Relaxed structures from a DFT study of Al(CH3)2Br adsorbed on Al-terminated Al3Ta(110)

They can include metastable forms and reference structures, such as a clean host or a free molecule. Learned potentials proposed many of the starting structures, and made any amorphous part.

A slab (Al67BrC2H6Ta18), relaxed in rev-vdW-DF2 with the first 48 atoms held:
94
Lattice="10.8783 0 0 -2.7196 12.8247 0 0 0 25" pbc="T T F"
Al 1.36 2.138 6
Al 4.079 2.138 6
Al 6.799 2.138 6
Al 9.518 2.138 6
Al -1.36 6.412 6
Al 1.36 6.412 6
Al 4.079 6.412 6
Al 6.799 6.412 6
Al -1.36 10.687 6
Al 1.36 10.687 6
Al 4.079 10.687 6
Al 6.799 10.687 6
Al 0 0 7.36
Ta 2.72 0 7.36
Al 5.439 0 7.36
Ta 8.159 0 7.36
Ta 0 4.275 7.36
Al 2.72 4.275 7.36
Ta 5.439 4.275 7.36
Al 8.159 4.275 7.36
Al 0 8.55 7.36
Ta 2.72 8.55 7.36
Al 5.439 8.55 7.36
Ta 8.159 8.55 7.36
Al 1.36 2.138 8.72
Al 4.079 2.138 8.72
Al 6.799 2.138 8.72
Al 9.518 2.138 8.72
Al -1.36 6.412 8.72
Al 1.36 6.412 8.72
Al 4.079 6.412 8.72
Al 6.799 6.412 8.72
Al -1.36 10.687 8.72
Al 1.36 10.687 8.72
Al 4.079 10.687 8.72
Al 6.799 10.687 8.72
Ta 0 0 10.079
Al 2.72 0 10.079
Ta 5.439 0 10.079
Al 8.159 0 10.079
Al 0 4.275 10.079
Ta 2.72 4.275 10.079
Al 5.439 4.275 10.079
Ta 8.159 4.275 10.079
Ta 0 8.55 10.079
Al 2.72 8.55 10.079
Ta 5.439 8.55 10.079
Al 8.159 8.55 10.079
Al 1.358 2.136 11.412
Al 4.077 2.142 11.411
Al 6.798 2.14 11.418
Al 9.517 2.131 11.42
Al -1.361 6.415 11.391
Al 1.361 6.409 11.413
Al 4.083 6.41 11.399
Al 6.798 6.415 11.429
Al -1.363 10.684 11.378
Al 1.364 10.691 11.407
Al 4.086 10.692 11.395
Al 6.801 10.682 11.458
Ta 2.72 0.007 12.784
Ta -0.003 4.271 12.79
Ta 5.43 4.29 12.787
Ta 8.177 8.547 12.815
Ta 2.73 8.55 12.778
Ta 5.43 12.809 12.793
Al 5.432 0.019 12.997
Al 2.711 4.268 12.997
Al 8.151 4.285 13.035
Al 0.027 8.549 12.966
Al 5.451 8.557 12.989
Al 8.146 12.805 13.037
Al -1.33 6.413 13.998
Al 4.057 6.401 14.019
Al -1.306 10.708 13.965
Al 1.371 10.688 14.043
Al 4.048 10.704 14.006
Al 1.356 2.135 14.05
Al 6.8 2.138 14.058
Al 9.509 2.129 14.061
Al 4.087 2.154 14.051
Al 1.365 6.413 14.053
Al 6.775 6.401 14.145
Al 6.774 10.695 14.239
Al 8.098 8.781 15.587
C 6.703 10.445 16.37
H 6.728 11.545 16.476
H -0.414 8.359 16.586
H 5.681 10.106 16.598
Br 6.714 6.933 16.66
C -1.291 8.955 16.889
H -0.95 10 16.996
H 7.336 10.113 17.213
H -1.601 8.609 17.889

A slab (Al67BrC2H6Ta18), relaxed in rev-vdW-DF2 with the first 48 atoms held:
94
Lattice="10.8783 0 0 -2.7196 12.8247 0 0 0 25" pbc="T T F"
Al 1.36 2.138 6
Al 4.079 2.138 6
Al 6.799 2.138 6
Al 9.518 2.138 6
Al -1.36 6.412 6
Al 1.36 6.412 6
Al 4.079 6.412 6
Al 6.799 6.412 6
Al -1.36 10.687 6
Al 1.36 10.687 6
Al 4.079 10.687 6
Al 6.799 10.687 6
Al 0 0 7.36
Ta 2.72 0 7.36
Al 5.439 0 7.36
Ta 8.159 0 7.36
Ta 0 4.275 7.36
Al 2.72 4.275 7.36
Ta 5.439 4.275 7.36
Al 8.159 4.275 7.36
Al 0 8.55 7.36
Ta 2.72 8.55 7.36
Al 5.439 8.55 7.36
Ta 8.159 8.55 7.36
Al 1.36 2.138 8.72
Al 4.079 2.138 8.72
Al 6.799 2.138 8.72
Al 9.518 2.138 8.72
Al -1.36 6.412 8.72
Al 1.36 6.412 8.72
Al 4.079 6.412 8.72
Al 6.799 6.412 8.72
Al -1.36 10.687 8.72
Al 1.36 10.687 8.72
Al 4.079 10.687 8.72
Al 6.799 10.687 8.72
Ta 0 0 10.079
Al 2.72 0 10.079
Ta 5.439 0 10.079
Al 8.159 0 10.079
Al 0 4.275 10.079
Ta 2.72 4.275 10.079
Al 5.439 4.275 10.079
Ta 8.159 4.275 10.079
Ta 0 8.55 10.079
Al 2.72 8.55 10.079
Ta 5.439 8.55 10.079
Al 8.159 8.55 10.079
Al 1.365 2.133 11.395
Al 6.796 2.141 11.378
Al 9.522 2.135 11.409
Al -1.357 6.416 11.411
Al 1.365 6.415 11.399
Al 4.078 6.409 11.428
Al 6.797 6.41 11.392
Al -1.361 10.69 11.414
Al 1.358 10.692 11.417
Al 4.078 10.683 11.418
Al 6.798 10.684 11.412
Al 4.081 2.142 11.458
Ta 2.71 0.014 12.791
Ta 0.01 4.277 12.778
Ta 5.458 4.276 12.815
Ta 2.712 8.535 12.789
Ta 8.156 8.552 12.789
Ta 5.439 12.818 12.785
Al 5.428 0.014 13.042
Al 2.732 4.268 12.99
Al 8.186 4.275 12.966
Al 5.431 8.534 13.032
Al -0.007 8.562 12.999
Al 8.151 12.811 12.994
Al 1.331 2.12 14.006
Al 6.85 2.117 13.965
Al 9.53 2.137 14.046
Al 1.337 6.422 14.019
Al 6.831 6.411 13.998
Al -1.354 6.412 14.05
Al 4.057 6.421 14.145
Al -1.353 10.7 14.051
Al 1.362 10.685 14.058
Al 4.071 10.676 14.057
Al 6.795 10.681 14.053
Al 4.053 2.126 14.236
Al 5.37 4.037 15.589
C 3.975 2.386 16.372
H 3.969 1.284 16.461
H 2.962 2.748 16.601
H 7.733 4.468 16.592
Br 3.993 5.891 16.659
C 6.86 3.865 16.89
H 7.206 2.822 16.991
H 4.619 2.686 17.22
H 6.544 4.202 17.892

A slab (Al67BrC2H6Ta18), relaxed in rev-vdW-DF2 with the first 48 atoms held:
94
Lattice="10.8783 0 0 -2.7196 12.8247 0 0 0 25" pbc="T T F"
Al 1.36 2.138 6
Al 4.079 2.138 6
Al 6.799 2.138 6
Al 9.518 2.138 6
Al -1.36 6.412 6
Al 1.36 6.412 6
Al 4.079 6.412 6
Al 6.799 6.412 6
Al -1.36 10.687 6
Al 1.36 10.687 6
Al 4.079 10.687 6
Al 6.799 10.687 6
Al 0 0 7.36
Ta 2.72 0 7.36
Al 5.439 0 7.36
Ta 8.159 0 7.36
Ta 0 4.275 7.36
Al 2.72 4.275 7.36
Ta 5.439 4.275 7.36
Al 8.159 4.275 7.36
Al 0 8.55 7.36
Ta 2.72 8.55 7.36
Al 5.439 8.55 7.36
Ta 8.159 8.55 7.36
Al 1.36 2.138 8.72
Al 4.079 2.138 8.72
Al 6.799 2.138 8.72
Al 9.518 2.138 8.72
Al -1.36 6.412 8.72
Al 1.36 6.412 8.72
Al 4.079 6.412 8.72
Al 6.799 6.412 8.72
Al -1.36 10.687 8.72
Al 1.36 10.687 8.72
Al 4.079 10.687 8.72
Al 6.799 10.687 8.72
Ta 0 0 10.079
Al 2.72 0 10.079
Ta 5.439 0 10.079
Al 8.159 0 10.079
Al 0 4.275 10.079
Ta 2.72 4.275 10.079
Al 5.439 4.275 10.079
Ta 8.159 4.275 10.079
Ta 0 8.55 10.079
Al 2.72 8.55 10.079
Ta 5.439 8.55 10.079
Al 8.159 8.55 10.079
Al 1.36 2.135 11.4
Al 4.079 2.135 11.4
Al 6.8 2.138 11.41
Al 9.518 2.138 11.412
Al 1.361 6.411 11.416
Al 4.081 6.41 11.412
Al 6.798 6.41 11.412
Al 9.516 6.41 11.414
Al -1.357 10.686 11.414
Al 1.358 10.687 11.413
Al 4.075 10.685 11.419
Al 6.802 10.685 11.417
Ta 8.16 0 12.783
Ta -0.001 4.279 12.798
Ta 5.439 4.274 12.79
Ta 8.155 8.55 12.778
Ta 2.722 8.552 12.777
Ta -0.001 12.807 12.824
Al 2.72 4.286 13.024
Al 8.158 4.281 13.01
Al 5.439 8.548 12.999
Al 0.001 8.559 12.96
Al 2.728 12.816 12.997
Al 8.15 12.816 12.994
Al 1.341 2.147 14.02
Al 4.1 2.146 14.02
Al 6.806 2.134 14.044
Al 9.509 2.135 14.046
Al 6.801 6.418 14.049
Al -1.363 6.424 14.057
Al 1.363 6.425 14.059
Al 4.076 6.418 14.05
Al -1.392 10.654 14.097
Al 1.393 10.655 14.1
Al 4.091 10.676 14.059
Al 6.787 10.675 14.058
Al 2.72 0.117 15.727
H 0.128 0.216 16.352
H 5.31 0.219 16.353
Br 0.013 10.269 16.392
C 1.08 0.572 16.778
C 4.358 0.583 16.774
H 0.973 1.655 16.968
H 4.468 1.668 16.953
H 1.197 0.098 17.769
H 4.238 0.12 17.77

A slab (Al67BrC2H6Ta18), relaxed in rev-vdW-DF2 with the first 48 atoms held:
94
Lattice="10.8783 0 0 -2.7196 12.8247 0 0 0 25" pbc="T T F"
Al 1.36 2.138 6
Al 4.079 2.138 6
Al 6.799 2.138 6
Al 9.518 2.138 6
Al -1.36 6.412 6
Al 1.36 6.412 6
Al 4.079 6.412 6
Al 6.799 6.412 6
Al -1.36 10.687 6
Al 1.36 10.687 6
Al 4.079 10.687 6
Al 6.799 10.687 6
Al 0 0 7.36
Ta 2.72 0 7.36
Al 5.439 0 7.36
Ta 8.159 0 7.36
Ta 0 4.275 7.36
Al 2.72 4.275 7.36
Ta 5.439 4.275 7.36
Al 8.159 4.275 7.36
Al 0 8.55 7.36
Ta 2.72 8.55 7.36
Al 5.439 8.55 7.36
Ta 8.159 8.55 7.36
Al 1.36 2.138 8.72
Al 4.079 2.138 8.72
Al 6.799 2.138 8.72
Al 9.518 2.138 8.72
Al -1.36 6.412 8.72
Al 1.36 6.412 8.72
Al 4.079 6.412 8.72
Al 6.799 6.412 8.72
Al -1.36 10.687 8.72
Al 1.36 10.687 8.72
Al 4.079 10.687 8.72
Al 6.799 10.687 8.72
Ta 0 0 10.079
Al 2.72 0 10.079
Ta 5.439 0 10.079
Al 8.159 0 10.079
Al 0 4.275 10.079
Ta 2.72 4.275 10.079
Al 5.439 4.275 10.079
Ta 8.159 4.275 10.079
Ta 0 8.55 10.079
Al 2.72 8.55 10.079
Ta 5.439 8.55 10.079
Al 8.159 8.55 10.079
Al 1.361 2.14 11.395
Al 4.077 2.136 11.416
Al 6.799 2.135 11.416
Al 9.518 2.14 11.403
Al -1.358 6.405 11.415
Al 1.357 6.405 11.443
Al 4.079 6.419 11.386
Al 6.801 6.416 11.391
Al -1.357 10.684 11.418
Al 1.359 10.685 11.414
Al 4.08 10.693 11.411
Al 6.798 10.691 11.413
Ta 8.158 0.001 12.79
Ta 0.001 4.283 12.841
Ta 5.436 4.277 12.777
Ta 2.73 8.543 12.78
Ta 8.153 8.535 12.779
Ta 0.001 12.82 12.792
Al 5.439 0 13.011
Al 2.726 4.302 12.987
Al 8.148 4.29 12.976
Al 0 8.51 13.047
Al 5.443 8.576 12.979
Al 8.156 12.809 13.02
Al 1.376 2.117 14.006
Al 9.498 2.131 14.02
Al 4.117 6.437 13.991
Al 6.771 6.427 14.009
Al 4.077 10.68 14.049
Al 4.086 2.141 14.052
Al 6.793 2.143 14.059
Al 9.457 6.422 14.113
Al -1.362 10.672 14.056
Al 1.359 10.675 14.052
Al 6.804 10.677 14.055
Al 1.418 6.454 14.192
Al 0.266 4.565 15.629
C 1.612 6.217 16.339
H 1.764 7.312 16.319
H 2.586 5.756 16.57
Br 9.132 5.829 16.602
H 1.634 2.767 16.933
H -0.111 2.483 17.113
C 0.66 3.27 17.072
H 0.958 6.082 17.218
H 0.685 3.764 18.058

A slab (Al67BrC2H6Ta18), relaxed in rev-vdW-DF2 with the first 48 atoms held:
94
Lattice="10.8783 0 0 -2.7196 12.8247 0 0 0 25" pbc="T T F"
Al 1.36 2.138 6
Al 4.079 2.138 6
Al 6.799 2.138 6
Al 9.518 2.138 6
Al -1.36 6.412 6
Al 1.36 6.412 6
Al 4.079 6.412 6
Al 6.799 6.412 6
Al -1.36 10.687 6
Al 1.36 10.687 6
Al 4.079 10.687 6
Al 6.799 10.687 6
Al 0 0 7.36
Ta 2.72 0 7.36
Al 5.439 0 7.36
Ta 8.159 0 7.36
Ta 0 4.275 7.36
Al 2.72 4.275 7.36
Ta 5.439 4.275 7.36
Al 8.159 4.275 7.36
Al 0 8.55 7.36
Ta 2.72 8.55 7.36
Al 5.439 8.55 7.36
Ta 8.159 8.55 7.36
Al 1.36 2.138 8.72
Al 4.079 2.138 8.72
Al 6.799 2.138 8.72
Al 9.518 2.138 8.72
Al -1.36 6.412 8.72
Al 1.36 6.412 8.72
Al 4.079 6.412 8.72
Al 6.799 6.412 8.72
Al -1.36 10.687 8.72
Al 1.36 10.687 8.72
Al 4.079 10.687 8.72
Al 6.799 10.687 8.72
Ta 0 0 10.079
Al 2.72 0 10.079
Ta 5.439 0 10.079
Al 8.159 0 10.079
Al 0 4.275 10.079
Ta 2.72 4.275 10.079
Al 5.439 4.275 10.079
Ta 8.159 4.275 10.079
Ta 0 8.55 10.079
Al 2.72 8.55 10.079
Ta 5.439 8.55 10.079
Al 8.159 8.55 10.079
Al 1.365 2.132 11.396
Al 6.796 2.141 11.371
Al 9.521 2.135 11.409
Al -1.357 6.417 11.411
Al 1.365 6.414 11.399
Al 4.078 6.408 11.428
Al 6.797 6.41 11.392
Al -1.362 10.69 11.413
Al 1.358 10.691 11.417
Al 4.078 10.682 11.418
Al 6.798 10.684 11.412
Al 4.081 2.141 11.465
Ta 2.708 0.01 12.785
Ta 0.011 4.278 12.778
Ta 5.459 4.274 12.824
Ta 2.711 8.536 12.786
Ta 8.156 8.552 12.789
Ta 5.438 12.819 12.784
Al 5.427 0.011 13.035
Al 2.733 4.261 13.007
Al 8.189 4.279 12.966
Al 5.43 8.537 13.029
Al -0.007 8.562 12.999
Al 8.151 12.812 12.993
Al 1.333 2.122 14.008
Al 6.855 2.119 13.952
Al 9.534 2.136 14.045
Al 1.336 6.423 14.017
Al 6.83 6.415 13.998
Al -1.353 10.7 14.05
Al -1.354 6.414 14.052
Al 4.053 6.43 14.141
Al 1.361 10.686 14.057
Al 4.07 10.676 14.057
Al 6.794 10.682 14.053
Al 4.05 2.097 14.262
Al 5.371 4.062 15.574
H 3.26 1.579 16.442
C 4.153 2.225 16.384
Br 3.984 5.939 16.649
H 4.984 1.658 16.831
H 7.322 2.934 16.9
H 7.51 4.698 16.869
C 6.769 3.887 16.963
H 3.895 3.051 17.074
H 6.329 3.949 17.971
